Relaxed structures: AgVF6

One point defect at a time was put into AgVF6: F vacancy (site 2 of 2); V vacancy; V-on-Ag antisite. The perfect cell has 32 atoms. Its lattice was held, and the atoms relaxed.

AgVF6 (P42/mcm), relaxed in r2SCAN:
{"group": "P4_2/mcm", "cell": {"a": 4.79, "c": 9.136}, "sites": [["Ag", "2b", 0, 0, 0.25], ["F", "4i", 0.236, 0.236, 0], ["F", "8o", 0.3128, 0.3128, 0.3624], ["V", "2c", 0.5, 0.5, 0]]}

AgVF6 (P42/mcm), relaxed in PBEsol:
{"group": "P4_2/mcm", "cell": {"a": 4.791, "c": 9.147}, "sites": [["Ag", "2b", 0, 0, 0.25], ["F", "4i", 0.2362, 0.2362, 0], ["F", "8o", 0.3122, 0.3122, 0.3624], ["V", "2c", 0.5, 0.5, 0]]}

A neutral F vacancy (site 2 of 2) in AgVF6 (P42/mcm), 32-atom cell, spin-polarized, relaxed in r2SCAN:
31
Lattice="-4.7899 4.7899 0 -4.7899 -4.7899 0 4.7899 0 9.1363" pbc="T T T"
V -2.576 -2.576 0.144
F -3.787 1.003 0.243
F -1.359 -1.359 0.517
F -1.495 1.464 1.148
F -3.326 3.295 1.148
F -3.697 -1.942 1.408
F -6.732 1.093 1.408
Ag 0.091 0.091 2.298
Ag -4.679 0.111 2.351
F -1.513 -1.513 3.249
F -6.178 -1.388 3.197
F -3.203 1.587 3.252
F 1.226 -1.031 4.38
F -1.031 1.226 4.38
V -2.28 2.51 4.472
V -2.088 -2.088 4.815
F -3.451 -0.861 4.764
F -5.651 1.339 4.764
F -3.3 -3.3 5.181
F -1.38 3.41 5.72
F -3.108 1.682 5.798
F -1.207 -1.207 6.054
Ag -4.649 0.141 6.738
Ag 0.346 0.346 7.001
F -1.847 -3.594 7.778
F -3.594 -1.847 7.778
F 1.472 -1.513 8.063
F -1.513 1.472 8.063
F -1.288 -1.288 8.798
F -3.831 0.959 8.885
V 2.282 2.282 9.073

A neutral F vacancy (site 2 of 2) in AgVF6 (P42/mcm), 32-atom cell, spin-polarized, relaxed in PBEsol (doubtful):
31
Lattice="-4.7905 4.7905 0 -4.7905 -4.7905 0 4.7905 0 9.1472" pbc="T T T"
V -2.548 -2.548 0.11
F -3.734 1.056 0.235
F -1.323 -1.323 0.53
F -1.425 1.499 1.147
F -3.292 3.366 1.147
F -3.671 -1.897 1.353
F -6.687 1.119 1.353
Ag -4.712 0.079 2.182
Ag -0.095 -0.095 2.312
F -6.178 -1.387 3.138
F -3.258 1.533 3.196
F -1.69 -1.69 3.361
F -1.052 1.198 4.26
F -3.592 3.739 4.26
V -2.303 2.488 4.387
F -0.928 -3.47 4.925
F -3.47 -0.928 4.925
V -2.14 -2.14 4.99
F -3.345 -3.345 5.38
F -1.406 3.385 5.64
F -3.125 1.665 5.722
F -1.193 -1.193 6.094
Ag -4.68 0.111 6.794
Ag 0.322 0.322 7.187
F -1.766 -3.508 7.788
F -3.508 -1.766 7.788
F 1.546 -1.458 8.021
F -1.458 1.546 8.021
F -3.789 1.002 8.825
F -1.205 -1.205 8.866
V 2.35 2.35 9.105

A neutral V vacancy in AgVF6 (P42/mcm), 32-atom cell, spin-polarized, relaxed in r2SCAN:
{"group": "Immm", "cell": {"a": 6.774, "b": 6.774, "c": 18.273}, "sites": [["Ag", "4i", 0, 0, 0.0989], ["Ag", "4i", 0, 0, 0.394], ["F", "4g", 0, 0.1832, 0], ["F", "4h", 0, 0.2273, 0.5], ["F", "8l", 0, 0.2912, 0.3335], ["F", "8l", 0, 0.3175, 0.1984], ["F", "8m", 0.1792, 0.5, 0.4311], ["F", "8m", 0.2225, 0.5, 0.1017], ["F", "8m", 0.2419, 0, 0.2226], ["V", "2b", 0, 0.5, 0.5], ["V", "4j", 0, 0.5, 0.2648]]}

A neutral V vacancy in AgVF6 (P42/mcm), 32-atom cell, spin-polarized, relaxed in PBEsol:
{"group": "Immm", "cell": {"a": 6.775, "b": 6.775, "c": 18.294}, "sites": [["Ag", "4i", 0, 0, 0.0971], ["Ag", "4i", 0, 0, 0.3937], ["F", "4g", 0, 0.1849, 0], ["F", "4h", 0, 0.2273, 0.5], ["F", "8l", 0, 0.2879, 0.3356], ["F", "8l", 0, 0.3193, 0.2008], ["F", "8m", 0.1798, 0.5, 0.4312], ["F", "8m", 0.223, 0.5, 0.1024], ["F", "8m", 0.2428, 0, 0.2187], ["V", "2b", 0, 0.5, 0.5], ["V", "4j", 0, 0.5, 0.2675]]}

A neutral V-on-Ag antisite in AgVF6 (P42/mcm), 32-atom cell, spin-polarized, relaxed in r2SCAN:
{"group": "I-4m2", "cell": {"a": 6.774, "c": 18.273}, "sites": [["Ag", "2b", 0, 0, 0.5], ["Ag", "4e", 0, 0, 0.2409], ["F", "8i", 0, 0.235, 0.1253], ["F", "8i", 0, 0.245, 0.6008], ["F", "8i", 0, 0.2495, 0.9563], ["F", "8i", 0, 0.3081, 0.3069], ["F", "8i", 0, 0.3127, 0.8131], ["F", "8i", 0, 0.3177, 0.4443], ["V", "2a", 0, 0, 0], ["V", "4f", 0, 0.5, 0.1256], ["V", "4f", 0, 0.5, 0.6182]]}

A neutral V-on-Ag antisite in AgVF6 (P42/mcm), 32-atom cell, spin-polarized, relaxed in PBEsol:
{"group": "I-4m2", "cell": {"a": 6.775, "c": 18.294}, "sites": [["Ag", "2b", 0, 0, 0.5], ["Ag", "4e", 0, 0, 0.2391], ["F", "8i", 0, 0.2331, 0.1273], ["F", "8i", 0, 0.2415, 0.9572], ["F", "8i", 0, 0.249, 0.5975], ["F", "8i", 0, 0.3042, 0.3061], ["F", "8i", 0, 0.3139, 0.8133], ["F", "8i", 0, 0.3177, 0.4436], ["V", "2a", 0, 0, 0], ["V", "4f", 0, 0.5, 0.1272], ["V", "4f", 0, 0.5, 0.6189]]}
